Relaxed structures: P63/mmc C(0001) on R-3c AlF3(0001)

8 cells of C(0001) on 2 of AlF3(0001), with [11-20] along [11-20]; the film is strained by −2.4% and −2.4% in the plane and −0.2% along its normal. The learned potential PET-MAD placed the film on the substrate, for up to three pairs of terminations. DFT then relaxed up to 6 Å on each side of the interface, with the rest of the substrate held and the rest of the film rigid, and the same atoms of each slab alone.

The strained slab of P63/mmc C(0001) alone (C64), relaxed in r2SCAN+rVV10:
64
Lattice="-2.3976 4.1527 0 -7.1927 -4.1527 0 0 0 24" pbc="T T F"
C -7.411 -3.131 7.015
C -7.412 -1.747 7.013
C -5.013 -1.747 7.013
C -8.611 -1.054 7.015
C -6.213 -1.056 7.015
C -3.816 -1.055 7.016
C -8.608 0.331 7.013
C -6.21 0.329 7.013
C -3.813 0.33 7.014
C -1.416 0.33 7.013
C -7.41 1.021 7.015
C -5.013 1.021 7.016
C -2.615 1.022 7.015
C -5.014 2.406 7.014
C -2.616 2.406 7.013
C -3.816 3.098 7.016
C -6.269 -2.48 10.373
C -7.469 -1.789 10.374
C -5.071 -1.789 10.374
C -7.467 -0.404 10.373
C -5.07 -0.405 10.373
C -2.673 -0.403 10.374
C -8.668 0.287 10.374
C -6.269 0.287 10.374
C -3.873 0.289 10.374
C -1.476 0.289 10.374
C -6.268 1.672 10.373
C -3.872 1.673 10.373
C -1.475 1.674 10.373
C -5.072 2.365 10.374
C -2.675 2.365 10.374
C -2.674 3.75 10.373
C -7.386 -3.139 13.738
C -7.386 -1.755 13.738
C -4.989 -1.755 13.738
C -8.585 -1.063 13.738
C -6.187 -1.063 13.738
C -3.79 -1.063 13.738
C -8.585 0.321 13.738
C -6.187 0.321 13.738
C -3.79 0.321 13.738
C -1.392 0.321 13.738
C -7.386 1.013 13.738
C -4.989 1.013 13.738
C -2.591 1.013 13.738
C -4.989 2.398 13.738
C -2.591 2.398 13.738
C -3.79 3.09 13.738
C -6.163 -2.433 17.265
C -7.362 -1.741 17.267
C -4.964 -1.741 17.267
C -7.362 -0.356 17.265
C -4.965 -0.356 17.265
C -2.567 -0.356 17.265
C -8.561 0.336 17.267
C -6.163 0.336 17.267
C -3.766 0.336 17.267
C -1.368 0.336 17.267
C -6.163 1.72 17.265
C -3.766 1.72 17.265
C -1.368 1.72 17.265
C -4.964 2.412 17.267
C -2.567 2.412 17.267
C -2.567 3.796 17.265

The interface (Al18C64F54), relaxed in r2SCAN+rVV10:
136
Lattice="-2.3976 4.1527 0 -7.1927 -4.1527 0 0 0 48" pbc="T T F"
F -2.371 1.571 6.663
Al -2.343 1.439 8.288
F -6.399 -2.195 8.94
F -3.754 -1.42 9.011
F -1.697 0.048 9.048
F -8.692 -1.428 9.089
F -3.857 1.643 9.056
Al -2.476 -1.363 10.086
Al -7.207 -1.459 10.19
F -5.763 -1.04 11.123
F -8.123 -0.228 11.12
F -3.36 3.021 11.135
F -7.749 -2.789 11.197
F -3.304 -0.188 11.201
F -5.307 1.412 11.161
Al -4.786 0.036 12.193
Al -2.408 4.12 12.201
F -6.241 -3.057 13.229
F -4.329 -1.379 13.226
F -6.237 0.275 13.245
F -1.882 2.746 13.219
F -1.441 0.239 13.264
F -3.849 1.143 13.261
Al -4.795 -2.768 14.288
Al -2.398 1.384 14.288
F -5.752 -1.657 15.328
F -7.677 0 15.328
F -2.882 0 15.328
F -5.752 1.657 15.328
F -0.957 1.657 15.328
F -3.354 2.496 15.328
Al -7.193 -1.384 16.368
Al -2.398 -1.384 16.368
F -6.708 -2.768 17.408
F -8.634 -1.112 17.408
F -3.839 -1.112 17.408
F -6.236 -0.272 17.408
F -1.441 -0.272 17.408
F -4.311 1.384 17.408
Al -4.795 0 18.448
Al 0 0 18.448
F -5.28 -1.384 19.488
F -8.149 0.272 19.488
F -3.354 0.272 19.488
F -5.752 1.112 19.488
F -0.956 1.112 19.488
F -2.882 2.768 19.488
Al -4.795 -2.768 20.528
Al -2.398 1.384 20.528
F -1.885 -0.011 21.548
F -1.462 2.521 21.55
F -6.229 -2.468 21.584
F -3.816 -1.665 21.576
F -6.712 0.005 21.576
F -3.839 1.616 21.584
Al -7.229 -1.373 22.62
Al -4.757 2.761 22.605
F -7.78 -2.771 23.595
F -8.165 -0.236 23.645
F -3.3 -0.222 23.604
F -5.807 -1.061 23.687
F -5.317 1.39 23.691
F -3.329 3.029 23.658
Al -4.711 -0.022 24.625
Al -7.183 -4.074 24.713
F -1.608 0.109 25.708
F -3.999 1.289 25.722
F -6.517 -2.98 25.779
F -1.897 2.797 25.768
F -4.463 -1.092 25.861
Al -2.461 1.363 26.504
F -2.481 1.343 28.116
C -7.134 -3.809 30.915
C -5.936 -3.116 30.886
C -8.33 -1.732 30.918
C -5.934 -1.731 30.883
C -3.538 -1.731 30.911
C -7.133 -1.039 30.887
C -4.736 -1.039 30.896
C -2.339 -1.041 30.942
C -7.133 0.345 30.88
C -4.734 0.346 30.915
C -5.935 1.037 30.892
C -3.535 1.036 30.949
C -1.14 1.037 30.936
C -3.537 2.421 30.949
C -2.338 3.111 30.933
C -2.337 0.343 30.954
C -5.841 -3.041 34.288
C -7.041 -2.349 34.292
C -4.642 -2.349 34.289
C -7.04 -0.965 34.288
C -4.643 -0.965 34.293
C -2.244 -0.965 34.307
C -8.239 -0.272 34.292
C -5.842 -0.273 34.289
C -3.444 -0.274 34.304
C -1.046 -0.273 34.307
C -5.84 1.112 34.293
C -3.444 1.111 34.307
C -1.047 1.111 34.303
C -4.642 1.804 34.303
C -2.246 1.804 34.307
C -2.244 3.188 34.302
C -7.141 -3.774 37.627
C -5.942 -3.081 37.627
C -8.339 -1.697 37.627
C -5.942 -1.697 37.627
C -3.544 -1.697 37.627
C -7.141 -1.005 37.627
C -4.743 -1.005 37.627
C -2.346 -1.005 37.627
C -7.141 0.379 37.627
C -4.743 0.379 37.627
C -2.346 0.379 37.627
C -5.942 1.071 37.627
C -3.544 1.071 37.627
C -1.147 1.071 37.627
C -3.544 2.455 37.627
C -2.346 3.148 37.627
C -5.966 -3.095 41.156
C -7.165 -2.403 41.154
C -4.768 -2.403 41.154
C -7.165 -1.019 41.156
C -4.768 -1.019 41.156
C -2.37 -1.019 41.156
C -8.364 -0.326 41.154
C -5.966 -0.326 41.154
C -3.569 -0.326 41.154
C -1.171 -0.326 41.154
C -5.966 1.058 41.156
C -3.569 1.058 41.156
C -1.171 1.057 41.156
C -4.768 1.75 41.154
C -2.37 1.75 41.154
C -2.37 3.134 41.156
